Relaxed structures: P63/mmc V2AlC(0001) on P21/c LaTaO4(100)

12 cells of V2AlC(0001) on 2 of LaTaO4(100), with [11-20] along [010]; the film is strained by +4.2% and −3.4% in the plane and −0.2% along its normal. The learned potential PET-MAD placed the film on the substrate, for up to three pairs of terminations. DFT then relaxed up to 6 Å on each side of the interface, with the rest of the substrate held and the rest of the film rigid, and the same atoms of each slab alone.

The interface (24 Al, 24 C, 24 La, 96 O, 24 Ta and 48 V atoms), relaxed in r2SCAN+rVV10:
240
Lattice="5.5612 0 0 0 15.5979 0 0 0 48" pbc="T T F"
O 0.044 1.826 7.428
O 2.738 5.723 7.428
O 0.044 9.625 7.428
O 2.738 13.522 7.428
O 2.841 1.549 7.744
O 5.502 5.449 7.744
O 2.841 9.348 7.744
O 5.502 13.248 7.744
La 4.105 3.585 8.04
La 4.237 7.484 8.048
La 4.105 11.384 8.04
La 4.237 15.283 8.048
Ta 1.314 1.712 8.855
O 1.811 3.674 8.95
Ta 1.468 5.61 8.856
O 0.972 7.573 8.946
Ta 1.314 9.511 8.855
O 1.811 11.473 8.95
Ta 1.468 13.409 8.856
O 0.972 15.372 8.946
O 5.115 2.254 9.877
O 3.227 6.155 9.878
O 5.115 10.053 9.877
O 3.227 13.954 9.878
O 2.341 1.475 10.588
O 0.441 5.376 10.589
O 2.341 9.274 10.588
O 0.441 13.175 10.589
O 4.637 0.027 11.478
Ta 4.073 1.917 11.497
O 3.706 3.927 11.48
Ta 4.27 5.817 11.498
O 4.637 7.826 11.478
Ta 4.073 9.716 11.497
O 3.706 11.726 11.48
Ta 4.27 13.617 11.498
La 1.271 0.104 12.807
O 5.506 2.197 12.758
La 1.509 4.004 12.807
O 2.836 6.096 12.758
La 1.271 7.903 12.807
O 5.506 9.996 12.758
La 1.509 11.803 12.807
O 2.836 13.895 12.758
O 2.873 1.884 13.1
O 5.469 5.783 13.1
O 2.873 9.683 13.1
O 5.469 13.582 13.1
O 0.092 0.253 14.851
O 2.689 4.153 14.851
O 0.092 8.052 14.851
O 2.689 11.952 14.851
La 4.052 2.033 15.144
La 4.29 5.932 15.144
La 4.052 9.832 15.144
La 4.29 13.731 15.144
O 0.056 3.839 15.193
O 2.725 7.739 15.193
O 0.056 11.639 15.193
O 2.725 15.538 15.193
Ta 1.301 0.177 16.456
O 1.86 2.111 16.461
Ta 1.479 4.077 16.456
O 0.921 6.011 16.461
Ta 1.301 7.976 16.456
O 1.86 9.91 16.461
Ta 1.479 11.876 16.456
O 0.921 13.809 16.461
O 5.09 0.714 17.305
O 3.252 4.613 17.305
O 5.09 8.512 17.305
O 3.252 12.412 17.305
O 0.471 3.814 18.112
O 2.31 7.713 18.112
O 0.471 11.613 18.112
O 2.31 15.512 18.112
Ta 4.082 0.451 18.962
O 3.702 2.416 18.956
Ta 4.26 4.35 18.962
O 4.64 6.316 18.956
Ta 4.082 8.249 18.962
O 3.702 10.215 18.956
Ta 4.26 12.149 18.962
O 4.64 14.115 18.956
O 5.506 0.688 20.225
O 2.836 4.587 20.225
O 5.506 8.487 20.225
O 2.836 12.386 20.225
La 1.509 2.494 20.274
La 1.271 6.394 20.274
La 1.509 10.293 20.274
La 1.271 14.193 20.274
O 2.873 0.375 20.567
O 5.469 4.274 20.567
O 2.873 8.174 20.567
O 5.469 12.073 20.567
O 2.689 2.643 22.317
O 0.092 6.543 22.317
O 2.689 10.442 22.317
O 0.092 14.342 22.317
La 4.052 0.524 22.61
La 4.29 4.423 22.61
La 4.052 8.323 22.61
La 4.29 12.222 22.61
O 0.056 2.33 22.659
O 2.725 6.23 22.659
O 0.056 10.129 22.659
O 2.725 14.029 22.659
Ta 1.311 6.454 23.949
Ta 1.476 10.357 23.891
Ta 1.304 14.235 23.898
O 1.809 0.59 23.97
Ta 1.435 2.533 23.965
O 1.054 4.477 23.963
O 1.796 8.411 23.977
O 0.943 12.281 23.95
O 5.316 14.608 25.005
O 2.962 10.649 25.164
O 5.466 6.718 25.282
O 2.526 14.015 25.38
O 0.194 2.377 25.538
O 2.783 2.75 25.472
O 0.306 10.168 25.488
O 2.488 6.323 25.617
O 4.535 4.555 26.326
O 3.997 8.446 26.462
O 4.479 12.313 26.486
O 3.97 0.59 26.584
La 1.317 4.428 26.626
La 1.462 0.512 26.705
La 1.413 8.376 26.749
Ta 4.226 10.342 26.671
Ta 4.175 14.281 26.718
Ta 4.101 6.417 26.839
La 1.399 12.274 26.79
Ta 4.17 2.63 26.978
O 0.302 14.26 27.611
O 2.608 14.038 27.76
O 2.812 10.472 28.079
O 0.058 7.011 28.207
O 0.052 10.362 28.161
O 0.076 1.951 28.314
O 2.785 1.981 28.337
O 2.875 7.176 28.349
V 0.063 3.552 29.632
V 2.853 3.601 29.555
V 1.472 6.271 29.603
V 4.263 6.312 29.592
V 1.462 11.289 29.642
V 4.246 11.33 29.632
V 0.054 14.01 29.565
V 2.882 13.984 29.615
V 4.228 1.109 29.669
V 1.466 1.156 29.691
V 0.067 8.849 29.664
V 2.851 8.827 29.655
C 0.071 0.12 30.675
C 2.845 0.114 30.688
C 0.075 5.329 30.684
C 2.862 5.355 30.678
C 1.46 7.95 30.737
C 1.459 13.098 30.651
C 4.255 13.095 30.686
C 1.464 2.792 30.785
C 4.229 2.77 30.761
C 4.243 7.955 30.763
C 0.062 10.54 30.809
C 2.865 10.543 30.8
V 1.471 4.502 31.805
V 4.238 4.503 31.793
V 0.082 7.042 31.846
V 0.077 12.282 31.844
V 2.85 12.28 31.846
V 1.456 14.852 31.795
V 4.246 14.863 31.812
V 0.061 1.861 31.864
V 2.854 1.86 31.862
V 2.849 7.047 31.852
V 1.467 9.634 31.864
V 4.241 9.64 31.875
Al 1.462 0.946 33.993
Al 4.242 0.946 33.993
Al 0.072 3.546 33.993
Al 2.852 3.546 33.993
Al 1.462 6.146 33.993
Al 4.242 6.146 33.993
Al 0.072 8.745 33.993
Al 2.852 8.745 33.993
Al 1.462 11.345 33.993
Al 4.242 11.345 33.993
Al 0.072 13.945 33.993
Al 2.852 13.945 33.993
V 0.072 1.848 36.141
V 2.852 1.848 36.141
V 1.462 4.448 36.141
V 4.242 4.448 36.141
V 0.072 7.048 36.141
V 2.852 7.048 36.141
V 1.462 9.647 36.141
V 4.242 9.647 36.141
V 0.072 12.247 36.141
V 2.852 12.247 36.141
V 1.462 14.847 36.141
V 4.242 14.847 36.141
C 0.071 0.122 37.268
C 2.852 0.122 37.268
C 1.461 2.722 37.268
C 4.242 2.722 37.268
C 0.071 5.322 37.268
C 2.852 5.322 37.268
C 1.461 7.921 37.268
C 4.242 7.921 37.268
C 0.071 10.521 37.268
C 2.852 10.521 37.268
C 1.461 13.12 37.268
C 4.242 13.12 37.268
V 1.462 0.993 38.387
V 4.243 0.993 38.387
V 0.072 3.592 38.387
V 2.853 3.592 38.387
V 1.462 6.192 38.387
V 4.243 6.192 38.387
V 0.072 8.792 38.387
V 2.853 8.792 38.387
V 1.462 11.391 38.387
V 4.243 11.391 38.387
V 0.072 13.991 38.387
V 2.853 13.991 38.387
Al 0.072 1.882 40.588
Al 2.853 1.882 40.588
Al 1.462 4.481 40.588
Al 4.243 4.481 40.588
Al 0.072 7.081 40.588
Al 2.853 7.081 40.588
Al 1.462 9.681 40.588
Al 4.243 9.681 40.588
Al 0.072 12.28 40.588
Al 2.853 12.28 40.588
Al 1.462 14.88 40.588
Al 4.243 14.88 40.588

The strained slab of P63/mmc V2AlC(0001) alone (24 Al, 24 C and 48 V atoms), relaxed in r2SCAN+rVV10:
96
Lattice="5.5612 0 0 0 15.5979 0 0 0 24" pbc="T T F"
V 1.408 0.98 6.527
V 4.189 0.98 6.527
V 0.018 3.579 6.527
V 2.798 3.579 6.527
V 1.408 6.179 6.527
V 4.189 6.179 6.527
V 0.018 8.778 6.527
V 2.798 8.778 6.527
V 1.408 11.378 6.527
V 4.189 11.378 6.527
V 0.018 13.978 6.527
V 2.798 13.978 6.527
C 0.018 0.09 7.568
C 2.798 0.09 7.568
C 1.408 2.69 7.568
C 4.189 2.69 7.568
C 0.018 5.29 7.568
C 2.798 5.29 7.568
C 1.408 7.889 7.568
C 4.189 7.889 7.568
C 0.018 10.489 7.568
C 2.798 10.489 7.568
C 1.408 13.089 7.568
C 4.189 13.089 7.568
V 0.018 1.813 8.72
V 2.798 1.813 8.72
V 1.408 4.413 8.72
V 4.189 4.413 8.72
V 0.018 7.013 8.72
V 2.798 7.013 8.72
V 1.408 9.612 8.72
V 4.189 9.612 8.72
V 0.018 12.212 8.72
V 2.798 12.212 8.72
V 1.408 14.812 8.72
V 4.189 14.812 8.72
Al 1.409 0.898 10.876
Al 4.189 0.898 10.876
Al 0.018 3.498 10.876
Al 2.799 3.498 10.876
Al 1.409 6.098 10.876
Al 4.189 6.098 10.876
Al 0.018 8.697 10.876
Al 2.799 8.697 10.876
Al 1.409 11.297 10.876
Al 4.189 11.297 10.876
Al 0.018 13.897 10.876
Al 2.799 13.897 10.876
V 0.018 1.8 13.024
V 2.799 1.8 13.024
V 1.409 4.4 13.024
V 4.189 4.4 13.024
V 0.018 7 13.024
V 2.799 7 13.024
V 1.409 9.599 13.024
V 4.189 9.599 13.024
V 0.018 12.199 13.024
V 2.799 12.199 13.024
V 1.409 14.799 13.024
V 4.189 14.799 13.024
C 0.018 0.074 14.151
C 2.798 0.074 14.151
C 1.408 2.674 14.151
C 4.188 2.674 14.151
C 0.018 5.274 14.151
C 2.798 5.274 14.151
C 1.408 7.873 14.151
C 4.188 7.873 14.151
C 0.018 10.473 14.151
C 2.798 10.473 14.151
C 1.408 13.072 14.151
C 4.188 13.072 14.151
V 1.409 0.945 15.269
V 4.189 0.945 15.269
V 0.018 3.544 15.269
V 2.799 3.544 15.269
V 1.409 6.144 15.269
V 4.189 6.144 15.269
V 0.018 8.744 15.269
V 2.799 8.744 15.269
V 1.409 11.343 15.269
V 4.189 11.343 15.269
V 0.018 13.943 15.269
V 2.799 13.943 15.269
Al 0.019 1.834 17.47
Al 2.799 1.834 17.47
Al 1.409 4.433 17.47
Al 4.189 4.433 17.47
Al 0.019 7.033 17.47
Al 2.799 7.033 17.47
Al 1.409 9.633 17.47
Al 4.189 9.633 17.47
Al 0.019 12.232 17.47
Al 2.799 12.232 17.47
Al 1.409 14.832 17.47
Al 4.189 14.832 17.47

The interface (24 Al, 24 C, 24 La, 96 O, 24 Ta and 48 V atoms), relaxed in r2SCAN+rVV10:
240
Lattice="5.5612 0 0 0 15.5979 0 0 0 48" pbc="T T F"
O 0.044 1.826 7.063
O 2.738 5.723 7.063
O 0.044 9.625 7.063
O 2.738 13.522 7.063
O 2.841 1.549 7.379
O 5.502 5.449 7.378
O 2.841 9.348 7.379
O 5.502 13.248 7.378
La 4.105 3.585 7.675
La 4.237 7.484 7.682
La 4.105 11.384 7.675
La 4.237 15.283 7.682
Ta 1.314 1.712 8.49
Ta 1.468 5.61 8.491
Ta 1.314 9.511 8.49
Ta 1.468 13.409 8.491
O 1.811 3.674 8.584
O 0.972 7.573 8.581
O 1.811 11.473 8.584
O 0.972 15.372 8.581
O 5.115 2.254 9.511
O 3.227 6.155 9.513
O 5.115 10.053 9.511
O 3.227 13.954 9.513
O 2.341 1.475 10.222
O 0.441 5.376 10.223
O 2.341 9.274 10.222
O 0.441 13.175 10.223
O 4.637 0.027 11.113
Ta 4.073 1.917 11.131
O 3.706 3.927 11.114
Ta 4.27 5.817 11.133
O 4.637 7.826 11.113
Ta 4.073 9.716 11.131
O 3.706 11.726 11.114
Ta 4.27 13.617 11.133
La 1.271 0.104 12.442
O 5.506 2.197 12.393
La 1.509 4.004 12.442
O 2.836 6.096 12.393
La 1.271 7.903 12.442
O 5.506 9.996 12.393
La 1.509 11.803 12.442
O 2.836 13.895 12.393
O 2.873 1.884 12.735
O 5.469 5.783 12.735
O 2.873 9.683 12.735
O 5.469 13.582 12.735
O 0.092 0.253 14.486
O 2.689 4.153 14.486
O 0.092 8.052 14.486
O 2.689 11.952 14.486
La 4.052 2.033 14.778
O 0.056 3.839 14.827
La 4.29 5.932 14.778
O 2.725 7.739 14.827
La 4.052 9.832 14.778
O 0.056 11.639 14.827
La 4.29 13.731 14.778
O 2.725 15.538 14.827
Ta 1.301 0.177 16.09
O 1.86 2.111 16.096
Ta 1.479 4.077 16.09
O 0.921 6.011 16.096
Ta 1.301 7.976 16.09
O 1.86 9.91 16.096
Ta 1.479 11.876 16.09
O 0.921 13.809 16.096
O 5.09 0.714 16.94
O 3.252 4.613 16.94
O 5.09 8.512 16.94
O 3.252 12.412 16.94
O 0.471 3.814 17.746
O 2.31 7.713 17.746
O 0.471 11.613 17.746
O 2.31 15.512 17.746
Ta 4.082 0.451 18.596
O 3.702 2.416 18.591
Ta 4.26 4.35 18.596
O 4.64 6.316 18.591
Ta 4.082 8.249 18.596
O 3.702 10.215 18.591
Ta 4.26 12.149 18.596
O 4.64 14.115 18.591
O 5.506 0.688 19.859
La 1.509 2.494 19.908
O 2.836 4.587 19.859
La 1.271 6.394 19.908
O 5.506 8.487 19.859
La 1.509 10.293 19.908
O 2.836 12.386 19.859
La 1.271 14.193 19.908
O 2.873 0.375 20.201
O 5.469 4.274 20.201
O 2.873 8.174 20.201
O 5.469 12.073 20.201
O 2.689 2.643 21.952
O 0.092 6.543 21.952
O 2.689 10.442 21.952
O 0.092 14.342 21.952
La 4.052 0.524 22.245
La 4.29 4.423 22.245
La 4.052 8.323 22.245
La 4.29 12.222 22.245
O 0.056 2.33 22.294
O 2.725 6.23 22.294
O 0.056 10.129 22.294
O 2.725 14.029 22.294
Ta 1.491 2.589 23.547
Ta 1.293 6.492 23.545
O 1.826 0.607 23.58
O 0.935 4.481 23.567
O 1.842 8.405 23.585
Ta 1.492 10.37 23.553
O 0.974 12.309 23.604
Ta 1.287 14.278 23.564
O 5.069 6.94 24.332
O 3.309 10.828 24.32
O 5.064 14.737 24.402
O 3.27 2.956 24.49
O 2.374 6.135 25.105
O 0.521 2.362 25.272
O 0.539 10.144 25.271
O 2.269 14.148 25.297
O 4.632 12.531 25.926
O 3.774 8.657 26
Ta 4.24 10.577 26.035
O 4.601 4.732 26.07
Ta 4.125 6.707 26.089
Ta 4.131 14.425 26.143
O 3.845 0.817 26.238
Ta 4.28 2.804 26.192
La 1.514 0.899 26.981
La 1.365 4.845 26.991
O 2.67 10.807 27.01
O 0.149 6.901 27.068
La 1.233 12.565 27.121
O 0.141 14.666 27.138
La 1.563 8.725 27.206
O 2.786 2.974 27.3
O 2.906 6.652 27.549
O 5.555 2.818 27.834
O 5.233 10.588 27.801
O 3.132 13.985 27.851
Al 4.821 10.678 29.634
Al 0.264 2.947 29.726
Al 3.218 13.588 29.706
Al 1.744 0.532 30.138
Al 4.562 0.494 30.136
Al 3.04 3.174 30.131
Al 3.222 8.298 30.144
Al 0.445 13.466 30.144
Al 1.746 5.568 30.184
Al 4.568 5.643 30.187
Al 0.414 8.166 30.175
Al 2.044 10.982 30.15
V 4.555 12.541 32.138
V 1.756 2.194 32.214
V 4.555 2.19 32.171
V 1.812 7.34 32.245
V 0.431 9.967 32.157
V 3.238 9.951 32.234
V 1.83 12.59 32.239
V 0.4 15.171 32.228
V 3.165 15.15 32.171
V 0.393 4.75 32.279
V 3.172 4.776 32.289
V 4.583 7.336 32.257
C 0.381 1.286 33.332
C 3.169 1.284 33.302
C 1.816 9.086 33.324
C 4.612 9.074 33.341
C 0.413 11.686 33.288
C 3.203 11.674 33.335
C 1.792 14.291 33.343
C 4.565 14.265 33.296
C 1.786 3.874 33.383
C 4.561 3.867 33.368
C 0.413 6.468 33.375
C 3.192 6.482 33.394
V 4.555 0.397 34.446
V 1.799 10.802 34.448
V 4.599 10.807 34.45
V 0.391 13.394 34.444
V 1.793 0.399 34.457
V 0.389 2.98 34.479
V 3.178 2.979 34.474
V 1.796 5.598 34.505
V 4.581 5.595 34.505
V 0.426 8.209 34.471
V 3.199 8.21 34.479
V 3.195 13.399 34.453
Al 1.796 2.077 36.606
Al 4.576 2.077 36.606
Al 0.405 4.677 36.606
Al 3.186 4.677 36.606
Al 1.796 7.276 36.606
Al 4.576 7.276 36.606
Al 0.405 9.876 36.606
Al 3.186 9.876 36.606
Al 1.796 12.476 36.606
Al 4.576 12.476 36.606
Al 0.405 15.075 36.606
Al 3.186 15.075 36.606
V 1.799 0.38 38.761
V 4.58 0.38 38.761
V 0.409 2.979 38.761
V 3.189 2.979 38.761
V 1.799 5.579 38.761
V 4.58 5.579 38.761
V 0.409 8.179 38.761
V 3.189 8.179 38.761
V 1.799 10.778 38.761
V 4.58 10.778 38.761
V 0.409 13.378 38.761
V 3.189 13.378 38.761
C 0.407 1.252 39.892
C 3.187 1.252 39.892
C 1.797 3.852 39.892
C 4.577 3.852 39.892
C 0.407 6.451 39.892
C 3.187 6.451 39.892
C 1.797 9.051 39.892
C 4.577 9.051 39.892
C 0.407 11.651 39.892
C 3.187 11.651 39.892
C 1.797 14.25 39.892
C 4.577 14.25 39.892
V 1.795 2.13 40.949
V 4.576 2.13 40.949
V 0.405 4.729 40.949
V 3.186 4.729 40.949
V 1.795 7.329 40.949
V 4.576 7.329 40.949
V 0.405 9.929 40.949
V 3.186 9.929 40.949
V 1.795 12.528 40.949
V 4.576 12.528 40.949
V 0.405 15.128 40.949
V 3.186 15.128 40.949

The strained slab of P63/mmc V2AlC(0001) alone (24 Al, 24 C and 48 V atoms), relaxed in r2SCAN+rVV10:
96
Lattice="5.5612 0 0 0 15.5979 0 0 0 24" pbc="T T F"
Al 1.817 0.506 6.591
Al 4.598 0.506 6.591
Al 0.427 3.106 6.591
Al 3.207 3.106 6.591
Al 1.817 5.705 6.591
Al 4.598 5.705 6.591
Al 0.427 8.305 6.591
Al 3.207 8.305 6.591
Al 1.817 10.905 6.591
Al 4.598 10.905 6.591
Al 0.427 13.504 6.591
Al 3.207 13.504 6.591
V 1.817 2.214 8.737
V 4.597 2.214 8.737
V 0.426 4.814 8.737
V 3.207 4.813 8.737
V 1.817 7.413 8.737
V 4.597 7.413 8.737
V 0.426 10.013 8.737
V 3.207 10.013 8.737
V 1.817 12.612 8.737
V 4.597 12.612 8.737
V 0.426 15.212 8.737
V 3.207 15.212 8.737
C 0.426 1.327 9.862
C 3.207 1.327 9.862
C 1.817 3.927 9.862
C 4.597 3.927 9.862
C 0.426 6.527 9.862
C 3.207 6.527 9.862
C 1.817 9.126 9.862
C 4.597 9.126 9.862
C 0.426 11.726 9.862
C 3.207 11.726 9.862
C 1.817 14.326 9.862
C 4.597 14.326 9.862
V 1.817 0.447 10.99
V 4.598 0.447 10.99
V 0.427 3.047 10.99
V 3.207 3.047 10.99
V 1.817 5.646 10.99
V 4.598 5.646 10.99
V 0.427 8.246 10.99
V 3.207 8.246 10.99
V 1.817 10.846 10.99
V 4.598 10.846 10.99
V 0.427 13.445 10.99
V 3.207 13.445 10.99
Al 1.816 2.128 13.125
Al 4.597 2.128 13.125
Al 0.426 4.728 13.125
Al 3.206 4.728 13.125
Al 1.816 7.327 13.125
Al 4.597 7.327 13.125
Al 0.426 9.927 13.125
Al 3.206 9.927 13.125
Al 1.816 12.527 13.125
Al 4.597 12.527 13.125
Al 0.426 15.126 13.125
Al 3.206 15.126 13.125
V 1.819 0.431 15.28
V 4.6 0.431 15.28
V 0.429 3.03 15.28
V 3.21 3.03 15.28
V 1.819 5.63 15.28
V 4.6 5.63 15.28
V 0.429 8.23 15.28
V 3.21 8.23 15.28
V 1.819 10.829 15.28
V 4.6 10.829 15.28
V 0.429 13.429 15.28
V 3.21 13.429 15.28
C 0.427 1.303 16.411
C 3.208 1.303 16.411
C 1.817 3.903 16.411
C 4.598 3.903 16.411
C 0.427 6.503 16.411
C 3.208 6.503 16.411
C 1.817 9.102 16.411
C 4.598 9.102 16.411
C 0.427 11.702 16.411
C 3.208 11.702 16.411
C 1.817 14.301 16.411
C 4.598 14.301 16.411
V 1.816 2.181 17.468
V 4.596 2.181 17.468
V 0.425 4.78 17.468
V 3.206 4.78 17.468
V 1.816 7.38 17.468
V 4.596 7.38 17.468
V 0.425 9.98 17.468
V 3.206 9.98 17.468
V 1.816 12.579 17.468
V 4.596 12.579 17.468
V 0.425 15.179 17.468
V 3.206 15.179 17.468
